Relaxed crystal structures

Os2Be (I4/mcm), relaxed in PBE:
{"group": "I4/mcm", "cell": {"a": 5.701, "c": 4.439}, "sites": [["Be", "4a", 0, 0, 0.25], ["Os", "8h", 0.1546, 0.6546, 0]]}

MgPt2 (I4/mcm), relaxed in PBE:
{"group": "I4/mcm", "cell": {"a": 6.093, "c": 5.222}, "sites": [["Mg", "4a", 0, 0, 0.25], ["Pt", "8h", 0.1521, 0.6521, 0]]}
